Relaxed structures from a DFT study of interstitial H in amorphous In-Ga-Zn oxide (In:Ga:Zn = 2:2:1)

They can include metastable forms and reference structures, such as a clean host or a free molecule. Learned potentials proposed many of the starting structures, and made any amorphous part.

A periodic cell (Ga28HIn28O98Zn14, charge +1), relaxed in r2SCAN:
169
Lattice="13.0712 0 0 0 13.0712 0 0 0 13.0712" pbc="T T T"
O 12.71 6.254 0.075
O 1.28 3.913 0.168
O 7.341 12.639 0.15
Ga 1.472 5.806 0.364
O 7.75 7.229 0.427
Ga 11.094 10.403 0.427
Ga 7.363 5.423 0.498
O 8.773 4.195 0.597
In 10.823 5.122 0.598
O 3.375 5.461 0.646
O 1.37 12.229 0.672
O 7.179 10.091 0.807
In 10.971 1.035 0.954
O 10.211 11.917 1.019
In 6.097 8.381 1.099
O 12.434 9.293 1.051
Ga 0.988 10.333 1.1
O 11.472 3.252 1.248
O 4.387 9.903 1.21
O 6.567 1.941 1.267
O 3.982 3.042 1.343
In 5.749 11.575 1.274
O 4.304 0.031 1.36
Ga 4.914 1.654 2.015
Zn 4.59 4.82 2.03
O 6.519 5.14 2.118
In 12.595 7.556 2.11
O 1.195 6.356 2.2
In 8.19 2.872 2.289
O 10.852 6.46 2.255
O 9.457 1.257 2.408
Ga 0.731 12.909 2.41
In 8.747 12.313 2.475
O 12.356 0.996 2.644
O 2 9.724 2.575
O 13.015 11.293 2.627
In 12.765 3.08 2.758
O 5.196 8.092 2.929
Ga 3.829 9.465 3.001
O 6.81 12.075 3.067
O 1.568 3.591 3.309
Ga 1.994 5.404 3.544
O 1.901 0.413 3.703
O 3.786 5.459 3.65
O 4.449 1.556 3.794
O 9.358 4.42 3.758
Ga 10.008 6.192 3.829
Ga 0.736 10.188 3.886
O 7.027 3.023 4.02
O 12.742 8.692 4.035
O 4.523 11.038 4.004
Zn 2.666 2.272 4.15
In 7.212 5.098 4.141
O 9.988 12.08 4.126
Zn 3.737 12.8 4.07
Zn 10.978 0.644 4.243
O 8.372 6.923 4.244
O 12.006 3.581 4.619
In 4.538 7.095 4.699
O 3.294 8.735 4.702
Ga 6.271 11.46 4.84
Zn 6.001 1.81 5.086
Ga 10.24 3.519 5.175
O 1.338 5.627 5.22
O 11.077 6.764 5.201
O 7.688 10.329 5.274
O 9.823 1.781 5.431
O 1.283 11.029 5.367
O 5.845 5.648 5.517
O 12.388 0.5 5.647
Ga 11.77 8.46 5.555
Zn 0.514 3.811 5.712
O 6.23 0.015 5.777
In 8.482 8.3 5.804
O 10.259 9.437 5.894
In 3.285 10.44 5.941
In 9.379 11.364 5.927
In 1.3 0.028 6.006
O 1.915 2.347 6.038
O 3.351 12.676 6.112
H 12.116 1.175 6.297
O 6.509 8.082 6.432
O 4.935 2.499 6.639
O 9.972 4.515 6.7
O 5.303 10.772 6.732
O 3.987 6.974 6.95
In 2.032 5.95 7.083
In 11.315 6.087 7.196
Ga 5.807 6.535 7.178
O 12.459 7.933 7.245
O 0.015 4.832 7.334
Ga 3.234 2.688 7.355
In 9.501 1.544 7.493
In 4.953 12.902 7.539
Ga 6.3 9.526 7.587
O 9.312 12.527 7.602
Zn 6.074 3.581 7.685
O 9.17 7.152 7.729
O 2.481 9.818 7.723
O 11.609 1.926 7.907
O 7.935 2.897 7.863
O 2.811 4.297 8.141
O 8.028 9.881 8.166
O 1.01 12.973 8.17
O 6.612 5.383 8.273
In 8.723 4.977 8.388
In 3.482 8.339 8.686
O 3.496 1.535 8.783
Ga 12.581 0.681 8.871
In 12.353 3.693 8.898
O 2.037 6.876 8.934
O 5.521 8.486 8.946
Ga 12.45 8.796 8.886
Ga 9.035 8.523 9.022
Zn 8.094 11.714 9.006
O 6.537 13.006 9.095
O 10.954 5.323 9.166
O 4.027 11.899 9.225
O 0.025 10.422 9.339
In 1.995 11.145 9.277
O 10.687 9.195 9.394
Zn 7.27 1.727 9.482
O 5.759 3.12 9.614
O 9.334 1.638 9.714
Zn 2.009 1.054 9.845
O 0.306 2.07 9.94
In 2.323 5.158 10.079
Zn 11.331 10.813 10.335
O 11.785 12.877 10.269
O 8.336 4.646 10.411
Zn 4.283 2.26 10.513
O 0.368 4.654 10.482
O 12.919 7.851 10.458
O 2.81 9.287 10.509
Ga 5.329 12.073 10.538
O 8.136 8.194 10.635
O 9.348 11.72 10.62
Zn 6.256 8.82 10.719
O 6.667 10.767 10.741
Ga 10.06 0.334 10.774
Ga 6.6 4.171 10.841
In 11.902 6.088 11.03
O 1.663 12.524 10.977
O 3.749 4.248 11.258
Ga 1.432 8.277 11.298
O 5.192 0.678 11.546
In 9.345 3.167 11.516
O 7.327 2.485 11.585
O 11.237 3.982 11.716
O 2.184 6.642 11.79
O 2.723 1.874 11.891
In -0.001 2.947 11.938
Ga 0.094 12.582 11.954
O 12.171 11.076 12.15
O 4.288 11.339 12.066
O 6.105 5.255 12.219
Zn 4.318 6.246 12.235
O 10.18 6.486 12.163
Ga 9.013 7.843 12.24
O 4.988 8.187 12.204
In 8.186 10.97 12.242
O 9.825 1.27 12.324
Ga 3.687 9.626 12.409
Ga 6.662 1.161 12.646
In 3.154 13.021 12.638
O 9.711 9.51 12.652
O 12.706 1.07 12.777
O 1.861 9.325 12.842
Ga 3.076 3.514 12.895

A periodic cell (Ga28HIn28O98Zn14, charge +1), relaxed in HSE06:
169
Lattice="13.0712 0 0 0 13.0712 0 0 0 13.0712" pbc="T T T"
O 1.281 3.904 0.121
O 12.697 6.238 0.069
O 7.35 12.63 0.144
Ga 1.457 5.792 0.352
O 7.735 7.236 0.422
Ga 11.092 10.41 0.433
Ga 7.355 5.431 0.507
O 8.763 4.208 0.632
In 10.813 5.12 0.602
O 3.354 5.458 0.632
O 1.367 12.235 0.678
O 7.167 10.089 0.794
In 10.974 1.045 0.96
In 6.089 8.393 1.086
O 12.432 9.299 1.063
Ga 0.992 10.334 1.106
O 10.244 11.925 1.059
O 4.395 9.944 1.203
O 4.331 0.03 1.324
O 6.56 1.927 1.265
O 3.985 3.046 1.314
O 11.482 3.261 1.254
In 5.78 11.585 1.296
Ga 4.897 1.656 1.993
Zn 4.565 4.826 2.019
O 6.492 5.172 2.114
In 12.587 7.557 2.102
O 1.164 6.344 2.192
In 8.175 2.855 2.28
O 10.864 6.452 2.261
O 9.451 1.263 2.392
Ga 0.73 12.906 2.42
In 8.788 12.319 2.499
O 2.009 9.725 2.573
O 13.034 11.286 2.635
O 12.357 0.995 2.65
In 12.736 3.073 2.781
O 5.175 8.104 2.896
Ga 3.841 9.495 2.991
O 6.858 12.056 3.066
O 1.541 3.583 3.295
Ga 1.959 5.393 3.537
O 3.747 5.474 3.626
O 1.899 0.4 3.711
O 4.433 1.563 3.769
O 9.361 4.435 3.784
Ga 10.022 6.197 3.837
Ga 0.747 10.177 3.888
O 7.036 3.043 4.006
O 12.743 8.691 4.039
O 4.545 11.054 3.997
Zn 2.638 2.263 4.148
In 7.224 5.115 4.103
Zn 3.741 12.81 4.104
O 8.392 6.935 4.241
O 9.999 12.094 4.156
Zn 11 0.645 4.286
O 11.998 3.573 4.633
In 4.505 7.097 4.648
O 3.315 8.76 4.694
Ga 6.285 11.467 4.833
Zn 5.969 1.839 5.074
Ga 10.233 3.532 5.195
O 1.353 5.609 5.231
O 11.087 6.756 5.212
O 7.693 10.341 5.29
O 5.849 5.707 5.436
O 1.297 11.022 5.366
O 9.838 1.793 5.453
Ga 11.77 8.452 5.557
O 12.409 0.505 5.681
Zn 0.508 3.809 5.726
O 6.185 0.022 5.76
In 8.485 8.299 5.801
O 10.254 9.428 5.879
In 3.29 10.432 5.947
In 9.389 11.348 5.932
In 1.305 0.006 6.03
O 1.914 2.338 6.041
O 3.347 12.659 6.128
H 12.133 1.168 6.336
O 6.544 8.084 6.463
O 4.921 2.584 6.602
O 9.973 4.528 6.716
O 5.305 10.756 6.738
O 3.993 6.967 6.929
In 2.062 5.927 7.08
Ga 5.808 6.524 7.118
In 11.316 6.091 7.21
Ga 3.236 2.689 7.349
O 0.006 4.834 7.338
O 12.437 7.94 7.253
In 9.511 1.536 7.501
In 4.962 12.842 7.535
Ga 6.303 9.518 7.605
O 9.318 12.527 7.584
Zn 6.093 3.567 7.696
O 9.185 7.157 7.744
O 2.503 9.825 7.73
O 11.606 1.929 7.93
O 7.953 2.879 7.868
O 2.783 4.282 8.151
O 6.634 5.383 8.204
O 8.023 9.882 8.19
O 1.003 12.974 8.183
In 8.723 4.982 8.383
In 3.475 8.332 8.681
O 3.499 1.54 8.774
Ga 12.583 0.689 8.889
In 12.358 3.7 8.894
O 2.059 6.858 8.916
Ga 12.444 8.793 8.894
O 5.495 8.504 8.956
Ga 9.04 8.526 9.03
Zn 8.11 11.72 8.999
O 6.537 12.989 9.073
O 10.963 5.319 9.172
O 4.019 11.905 9.223
O 0.039 10.409 9.342
In 2.001 11.131 9.295
O 10.688 9.206 9.4
Zn 7.271 1.711 9.474
O 5.781 3.12 9.626
O 9.329 1.617 9.725
Zn 2.01 1.05 9.837
O 0.303 2.079 9.949
In 2.298 5.155 10.08
Zn 11.348 10.819 10.336
O 11.777 12.877 10.27
O 8.342 4.625 10.395
Zn 4.298 2.245 10.497
O 0.35 4.654 10.48
O 12.919 7.837 10.453
O 2.794 9.274 10.501
Ga 5.322 12.064 10.536
O 8.144 8.2 10.645
O 9.335 11.723 10.634
Zn 6.253 8.812 10.719
Ga 10.06 0.324 10.789
O 6.648 10.761 10.76
Ga 6.62 4.153 10.863
In 11.894 6.085 11.036
O 1.652 12.526 10.978
O 3.735 4.263 11.243
Ga 1.427 8.274 11.3
O 5.226 0.664 11.527
In 9.351 3.151 11.493
O 7.343 2.485 11.609
O 11.219 3.981 11.728
O 2.163 6.639 11.785
O 2.769 1.856 11.879
In 13.041 2.95 11.938
O 4.245 11.339 12.029
Ga 0.098 12.585 11.97
O 6.113 5.253 12.216
Zn 4.308 6.234 12.226
O 10.183 6.495 12.176
O 4.973 8.189 12.218
In 8.167 10.961 12.235
O 12.165 11.088 12.16
O 9.848 1.278 12.325
Ga 9.013 7.85 12.254
Ga 3.682 9.632 12.415
Ga 6.666 1.148 12.646
In 3.154 13.011 12.634
O 9.698 9.521 12.675
O 12.7 1.076 12.777
O 1.857 9.334 12.837
Ga 3.075 3.51 12.869

A periodic cell (Ga28In28O98Zn14), relaxed in r2SCAN:
168
Lattice="13.0712 0 0 0 13.0712 0 0 0 13.0712" pbc="T T T"
O 1.306 3.916 0.128
O 12.743 6.287 0.07
O 7.381 12.635 0.179
Ga 1.501 5.796 0.367
O 7.767 7.227 0.441
Ga 11.12 10.427 0.384
O 1.465 11.988 0.401
Ga 7.379 5.425 0.495
O 8.8 4.212 0.592
In 10.841 5.135 0.589
O 3.397 5.471 0.668
O 7.163 10.076 0.767
In 11.006 0.983 0.94
O 10.25 11.923 1.04
O 11.615 3.277 1.126
In 6.1 8.367 1.102
O 12.474 9.363 1.058
Ga 1.075 10.345 1.136
O 4.397 9.873 1.233
In 5.738 11.555 1.248
O 6.527 1.922 1.282
O 4.303 0.008 1.35
O 3.971 3.038 1.359
Ga 4.872 1.626 2.026
Zn 4.603 4.802 2.041
O 6.554 5.082 2.119
In 12.632 7.58 2.053
O 1.189 6.323 2.206
O 10.879 6.482 2.239
O 9.396 1.311 2.29
In 8.129 2.904 2.273
In 8.711 12.386 2.407
O 2.029 9.589 2.573
O 12.184 1.087 2.717
O 0.073 11.287 2.691
In 12.761 3.102 2.76
O 5.232 8.061 2.947
Ga 3.861 9.433 3.024
O 6.794 12.056 3.038
O 1.568 3.591 3.329
Ga 0.244 12.9 3.453
Ga 2.002 5.397 3.559
O 9.367 4.455 3.749
O 3.801 5.44 3.665
O 1.92 0.469 3.845
O 4.445 1.543 3.812
Ga 10.011 6.23 3.802
Ga 0.83 10.088 3.91
O 7.033 3.036 4.05
O 12.764 8.65 4.032
O 4.524 11.03 4.022
O 9.876 12.174 4.112
Zn 3.698 12.782 4.11
Zn 2.663 2.283 4.197
In 7.231 5.107 4.163
O 8.367 6.95 4.218
Zn 10.874 0.723 4.405
O 12.005 3.635 4.622
In 4.558 7.067 4.723
O 3.334 8.712 4.727
Ga 6.286 11.465 4.808
Zn 5.999 1.806 5.09
O 12.565 0.072 5.162
Ga 10.245 3.583 5.187
O 1.356 5.626 5.239
O 11.041 6.794 5.205
O 7.679 10.316 5.266
O 1.397 10.993 5.343
O 9.756 1.868 5.457
Ga 11.77 8.477 5.543
O 5.871 5.635 5.557
O 6.254 0.006 5.763
Zn 0.498 3.814 5.75
In 8.491 8.305 5.802
O 10.262 9.463 5.868
In 9.358 11.38 5.9
In 3.337 10.426 5.968
In 1.323 0.057 6.117
O 1.906 2.378 6.098
O 3.377 12.673 6.176
O 6.519 8.079 6.44
O 4.942 2.486 6.665
O 9.952 4.575 6.701
O 5.331 10.769 6.757
O 3.995 6.971 6.969
In 2.034 5.956 7.104
In 11.315 6.115 7.198
Ga 5.812 6.55 7.216
O 12.464 7.949 7.232
Ga 3.244 2.693 7.393
O 0.014 4.864 7.36
In 9.521 1.581 7.518
In 4.989 12.89 7.542
Ga 6.318 9.519 7.601
O 9.302 12.559 7.566
Zn 6.08 3.595 7.687
O 9.162 7.178 7.73
O 2.509 9.813 7.742
O 11.586 2.027 7.903
O 7.941 2.937 7.856
O 2.84 4.314 8.162
O 8.045 9.892 8.164
O 0.98 13.02 8.179
O 6.602 5.393 8.315
In 8.72 5.002 8.408
In 3.492 8.336 8.716
Ga 12.541 0.751 8.831
O 3.471 1.543 8.821
In 12.333 3.735 8.935
O 5.541 8.452 8.947
Ga 12.474 8.8 8.882
O 2.047 6.875 8.956
Ga 9.052 8.543 9.027
Zn 8.112 11.736 8.98
O 6.549 13.007 9.083
O 10.94 5.381 9.17
O 4.055 11.881 9.224
O 0.057 10.426 9.284
In 2.013 11.165 9.273
O 10.707 9.214 9.378
Zn 7.266 1.73 9.469
O 5.771 3.101 9.622
O 9.282 1.657 9.725
Zn 1.962 1.119 9.883
O 0.258 2.096 9.97
In 2.329 5.134 10.095
O 11.659 12.862 10.067
Zn 11.359 10.883 10.228
O 8.33 4.652 10.428
Zn 4.306 2.219 10.526
O 0.366 4.676 10.5
O 12.937 7.866 10.461
O 2.817 9.287 10.532
Ga 5.343 12.042 10.539
O 8.155 8.198 10.641
O 9.292 11.742 10.614
Zn 6.263 8.799 10.73
O 6.67 10.738 10.724
Ga 10.049 0.34 10.754
Ga 6.595 4.163 10.853
O 1.67 12.547 10.894
In 11.914 6.113 11.028
O 3.774 4.228 11.269
Ga 1.457 8.245 11.315
O 5.233 0.638 11.545
In 9.334 3.165 11.529
O 7.316 2.505 11.639
O 11.217 4.01 11.668
O 2.216 6.602 11.773
O 2.772 1.839 11.902
In 13.004 2.932 12.003
O 12.094 11.122 12.056
O 4.337 11.293 12.084
Ga 0.247 12.47 12.098
O 6.116 5.264 12.225
Zn 4.323 6.23 12.238
O 10.205 6.514 12.175
O 5.004 8.166 12.209
In 8.184 10.96 12.223
O 9.864 1.28 12.306
Ga 9.024 7.856 12.254
Ga 3.684 9.592 12.427
In 3.168 12.968 12.628
O 12.713 1.006 12.737
Ga 6.67 1.147 12.667
O 9.709 9.515 12.68
Ga 3.088 3.479 12.89
O 1.9 9.174 12.904

A periodic cell (Ga28In28O98Zn14), relaxed in HSE06:
168
Lattice="13.0712 0 0 0 13.0712 0 0 0 13.0712" pbc="T T T"
O 1.295 3.906 0.092
O 12.73 6.278 0.067
O 7.381 12.628 0.169
Ga 1.483 5.782 0.357
O 7.752 7.235 0.432
Ga 11.12 10.433 0.386
O 1.473 11.99 0.402
Ga 7.366 5.435 0.505
O 8.783 4.226 0.632
In 10.828 5.132 0.595
O 3.37 5.464 0.654
O 7.159 10.076 0.764
In 11.012 0.986 0.949
In 6.095 8.381 1.088
O 12.476 9.37 1.066
Ga 1.082 10.346 1.138
O 10.28 11.926 1.079
O 11.6 3.287 1.155
O 4.409 9.917 1.224
O 4.336 0.009 1.319
O 6.518 1.918 1.276
O 3.964 3.039 1.338
In 5.773 11.568 1.275
Ga 4.858 1.632 2.008
Zn 4.572 4.808 2.031
In 12.62 7.582 2.04
O 6.514 5.133 2.115
O 1.161 6.319 2.198
O 10.887 6.478 2.244
O 9.392 1.302 2.275
In 8.123 2.876 2.259
In 8.759 12.377 2.443
O 2.042 9.594 2.568
O 12.184 1.082 2.729
O 0.097 11.287 2.697
In 12.723 3.095 2.787
O 5.211 8.074 2.911
Ga 3.874 9.464 3.011
O 6.847 12.037 3.041
O 1.531 3.587 3.324
Ga 0.252 12.898 3.459
Ga 1.959 5.39 3.554
O 3.754 5.451 3.644
O 4.433 1.555 3.791
O 9.372 4.473 3.779
Ga 10.028 6.235 3.813
O 1.925 0.457 3.857
Ga 0.842 10.08 3.907
O 7.042 3.055 4.024
O 12.763 8.654 4.032
O 4.548 11.045 4.015
In 7.246 5.125 4.116
Zn 3.713 12.795 4.142
Zn 2.636 2.279 4.192
O 8.39 6.964 4.218
O 9.893 12.184 4.151
Zn 10.899 0.723 4.46
O 11.993 3.62 4.644
In 4.524 7.068 4.666
O 3.357 8.735 4.715
Ga 6.302 11.468 4.804
Zn 5.973 1.836 5.078
O 12.59 0.06 5.171
Ga 10.235 3.595 5.211
O 1.361 5.617 5.25
O 11.059 6.785 5.216
O 7.689 10.324 5.283
O 1.415 10.982 5.339
O 9.77 1.878 5.485
O 5.874 5.692 5.467
Ga 11.775 8.468 5.544
O 6.215 0.013 5.744
Zn 0.491 3.814 5.763
In 8.497 8.303 5.802
O 10.262 9.451 5.857
In 9.372 11.361 5.912
In 3.344 10.419 5.97
In 1.332 0.036 6.129
O 1.904 2.373 6.099
O 3.378 12.659 6.189
O 6.556 8.079 6.47
O 4.928 2.558 6.635
O 9.951 4.59 6.721
O 5.337 10.75 6.759
O 4.001 6.961 6.943
In 2.058 5.935 7.1
Ga 5.814 6.533 7.147
In 11.314 6.121 7.215
O 12.447 7.954 7.24
Ga 3.243 2.694 7.386
O 0.006 4.869 7.365
In 9.522 1.573 7.533
In 5.002 12.83 7.533
Ga 6.324 9.508 7.619
O 9.307 12.558 7.552
Zn 6.095 3.579 7.705
O 9.18 7.185 7.744
O 2.536 9.82 7.747
O 11.57 2.038 7.934
O 7.955 2.921 7.864
O 2.817 4.304 8.168
O 6.623 5.393 8.244
O 8.042 9.893 8.187
O 0.966 13.028 8.177
In 8.718 5.004 8.405
In 3.489 8.325 8.705
Ga 12.538 0.76 8.838
O 3.464 1.559 8.818
In 12.335 3.744 8.931
O 2.071 6.857 8.938
Ga 12.471 8.794 8.891
O 5.518 8.473 8.959
Ga 9.061 8.548 9.036
Zn 8.128 11.74 8.979
O 6.548 12.991 9.059
O 10.949 5.379 9.18
O 4.05 11.892 9.219
O 0.079 10.408 9.287
In 2.027 11.143 9.294
O 10.713 9.225 9.383
Zn 7.26 1.714 9.465
O 5.791 3.102 9.64
O 9.268 1.638 9.739
Zn 1.956 1.105 9.871
O 0.251 2.101 9.975
O 11.637 12.86 10.044
In 2.306 5.131 10.094
Zn 11.389 10.888 10.227
O 8.336 4.631 10.415
Zn 4.307 2.214 10.514
O 0.349 4.675 10.496
O 12.941 7.849 10.457
O 2.808 9.271 10.518
Ga 5.336 12.037 10.536
O 8.165 8.203 10.649
O 9.273 11.746 10.632
Zn 6.263 8.793 10.73
O 6.653 10.734 10.744
Ga 10.046 0.328 10.765
Ga 6.616 4.143 10.88
O 1.657 12.542 10.89
In 11.907 6.107 11.037
O 3.75 4.229 11.258
Ga 1.457 8.241 11.312
O 5.259 0.632 11.524
In 9.344 3.147 11.508
O 7.334 2.507 11.668
O 11.205 4.007 11.691
O 2.2 6.597 11.767
O 2.798 1.817 11.903
In 12.984 2.927 11.996
O 4.296 11.296 12.043
O 12.089 11.143 12.067
Ga 0.255 12.477 12.114
O 6.118 5.262 12.222
Zn 4.31 6.219 12.234
O 10.208 6.52 12.189
O 4.992 8.168 12.223
In 8.165 10.954 12.22
O 9.897 1.286 12.305
Ga 9.026 7.862 12.265
Ga 3.683 9.6 12.428
In 3.172 12.959 12.628
O 12.712 1.012 12.745
Ga 6.668 1.136 12.667
O 9.7 9.526 12.698
Ga 3.075 3.47 12.873
O 1.901 9.188 12.891

A periodic cell (Ga28HIn28O98Zn14, charge +1), relaxed in r2SCAN:
169
Lattice="13.0712 0 0 0 13.0712 0 0 0 13.0712" pbc="T T T"
O 12.776 6.29 0.075
O 7.411 12.639 0.275
Ga 7.4 5.456 0.426
Ga 1.525 5.738 0.388
Ga 11.104 10.436 0.41
O 1.423 11.986 0.427
O 7.746 7.255 0.466
O 8.809 4.248 0.559
In 10.843 5.17 0.565
O 3.377 5.819 0.799
O 7.095 10.06 0.818
In 10.967 1.024 0.908
O 10.247 11.966 1.042
O 4.005 3.072 1.085
O 11.638 3.308 1.073
In 6.013 8.346 1.141
O 12.445 9.34 1.091
O 4.288 0.023 1.241
Ga 1.039 10.33 1.151
O 6.482 1.898 1.325
O 4.36 9.886 1.284
In 5.704 11.556 1.346
Zn 4.591 4.808 1.835
Ga 4.756 1.651 1.947
O 6.576 4.983 2.048
In 12.717 7.52 2.068
O 10.901 6.481 2.228
O 9.343 1.451 2.282
In 7.977 2.996 2.281
O 1.032 5.937 2.291
In 8.676 12.49 2.364
O 1.974 9.511 2.571
O 12.143 1.099 2.673
O 0.061 11.282 2.725
In 12.592 3.157 2.807
O 5.016 7.858 2.911
Ga 3.828 9.418 3.045
O 6.8 12.094 3.076
Ga 0.135 12.9 3.474
O 3.834 4.861 3.628
Ga 1.972 5.058 3.619
O 4.409 1.682 3.702
O 9.221 4.546 3.746
O 1.887 0.473 3.816
H 1.949 1.444 3.755
Ga 9.978 6.295 3.755
O 1.203 3.425 3.887
Ga 0.823 10.067 3.925
O 12.776 8.609 4.042
O 4.501 11.122 4.04
In 7.163 5.351 4.058
O 9.861 12.319 4.076
O 6.874 3.18 4.201
O 8.371 7.093 4.169
Zn 3.872 13.049 4.327
Zn 10.807 0.905 4.379
Zn 4.771 3.352 4.606
O 11.644 3.294 4.68
In 4.063 6.871 4.687
O 3.331 8.786 4.746
Ga 6.272 11.482 4.822
O 2.019 6.16 5.085
O 12.496 0.171 5.168
Ga 9.915 3.594 5.215
O 11.036 6.752 5.17
O 7.713 10.381 5.251
O 1.352 11.032 5.34
O 9.355 1.848 5.421
O 5.692 5.698 5.377
Zn 7.178 1.696 5.517
Ga 11.769 8.447 5.541
Zn 0.223 3.236 5.729
O 6.212 0.048 5.772
In 8.461 8.421 5.793
O 10.286 9.48 5.818
In 9.434 11.419 5.826
In 3.324 10.475 5.954
In 1.254 0.006 6.182
O 3.348 12.689 6.213
O 1.528 2.111 6.527
O 4.579 3.045 6.49
O 6.564 8.073 6.507
O 9.738 4.524 6.783
O 5.342 10.764 6.752
O 13.019 4.795 7.016
O 3.967 6.88 7.047
In 1.911 5.858 7.078
In 11.261 6.057 7.121
Ga 5.775 6.52 7.07
O 12.414 7.896 7.233
O 7.509 2.295 7.424
Ga 3.037 2.667 7.409
In 9.524 1.549 7.549
O 9.355 12.529 7.543
Zn 5.999 3.568 7.641
In 4.95 12.796 7.586
O 9.213 7.257 7.745
Ga 6.261 9.493 7.663
O 2.518 9.809 7.721
O 11.578 2.022 7.844
O 6.667 5.337 8.091
O 8.008 9.892 8.165
O 0.938 12.897 8.248
O 2.485 4.208 8.257
In 8.73 5.314 8.514
O 3.57 1.431 8.691
In 3.424 8.267 8.679
Ga 12.527 0.739 8.817
In 12.498 3.735 8.778
O 1.909 6.857 8.889
Ga 12.428 8.768 8.879
Zn 8.147 11.709 8.942
O 5.463 8.479 9.001
O 10.993 5.354 9.096
Ga 9.035 8.612 9.059
O 6.516 12.855 9.081
Zn 7.173 1.597 9.332
O 0.033 10.38 9.293
In 1.993 11.072 9.315
O 4.016 11.832 9.28
O 10.685 9.267 9.385
O 5.786 3.049 9.572
O 9.148 1.703 9.675
Zn 1.985 1.011 9.762
O 0.294 2.082 9.896
O 11.553 12.893 10.012
In 2.285 5.188 10.117
Zn 11.37 10.913 10.224
Zn 4.431 1.953 10.399
O 8.239 4.596 10.357
O 0.316 4.66 10.449
O 12.872 7.856 10.473
O 2.76 9.227 10.518
O 8.142 8.126 10.632
O 9.207 11.777 10.635
Ga 5.351 11.918 10.558
Ga 9.956 0.37 10.715
Zn 6.236 8.731 10.765
O 6.668 10.644 10.796
Ga 6.508 4.098 10.886
O 1.633 12.507 10.906
In 11.888 6.091 10.994
O 3.814 4.345 11.249
Ga 1.389 8.232 11.332
O 5.328 0.538 11.522
In 9.272 3.203 11.547
O 2.861 1.733 11.672
O 7.257 2.552 11.736
O 11.163 4.041 11.661
O 2.162 6.591 11.752
In 12.944 2.945 11.93
O 10.189 6.533 12.149
O 12.06 11.135 12.065
O 4.3 11.222 12.071
Ga 0.22 12.472 12.123
O 6.115 5.305 12.191
Zn 4.277 6.231 12.232
O 4.972 8.153 12.235
O 9.827 1.316 12.265
Ga 9.008 7.879 12.272
In 8.144 10.962 12.279
Ga 3.646 9.54 12.435
Ga 3.085 3.318 12.63
In 3.133 12.876 12.573
O 12.68 1.032 12.692
Ga 6.674 1.126 12.711
O 9.678 9.537 12.706
O 1.859 9.168 12.907
O 1.379 3.881 13.045
